Relaxed crystal structures

PbScO2F (Imma), relaxed in r2SCAN:
{"group": "Imma", "cell": {"a": 5.761, "b": 8.193, "c": 5.899}, "sites": [["Pb", "4e", 0, 0.25, 0.4522], ["Sc", "4a", 0, 0, 0], ["O", "8g", 0.25, 0.0572, 0.25], ["F", "4e", 0, 0.25, 0.9281]]}

Sc2Hf5O13 (P1), relaxed in r2SCAN:
{"group": "P1", "cell": {"a": 6.257, "b": 7.872, "c": 5.106, "alpha": 89.58, "beta": 66.32, "gamma": 99.2}, "sites": [["Hf", "1a", 0.991, 0.987, 0.99], ["Hf", "1a", 0.4333, 0.1402, 0.3237], ["Hf", "1a", 0.7989, 0.2934, 0.6436], ["Hf", "1a", 0.2534, 0.4498, 0.8489], ["Sc", "1a", 0.6443, 0.5751, 0.1483], ["Sc", "1a", 0.1102, 0.7009, 0.4222], ["Hf", "1a", 0.5998, 0.8535, 0.6694], ["O", "1a", 0.1123, 0.2188, 0.7086], ["O", "1a", 0.5598, 0.3713, 0.4858], ["O", "1a", 0.4816, 0.3414, 1.0101], ["O", "1a", -0.0662, 0.4945, 0.8229], ["O", "1a", 0.0412, 0.4441, 0.283], ["O", "1a", 0.4081, 0.6754, 0.0125], ["O", "1a", 0.3805, 0.6492, 0.5335], ["O", "1a", 0.8295, 0.7581, 0.3017], ["O", "1a", 0.8709, 0.8001, 0.7825], ["O", "1a", 0.3196, 0.9608, 0.6739], ["O", "1a", 0.1888, 0.9847, 0.2335], ["O", "1a", 0.6692, 0.0599, 0.93], ["O", "1a", 0.7587, 0.0908, 0.3719]]}
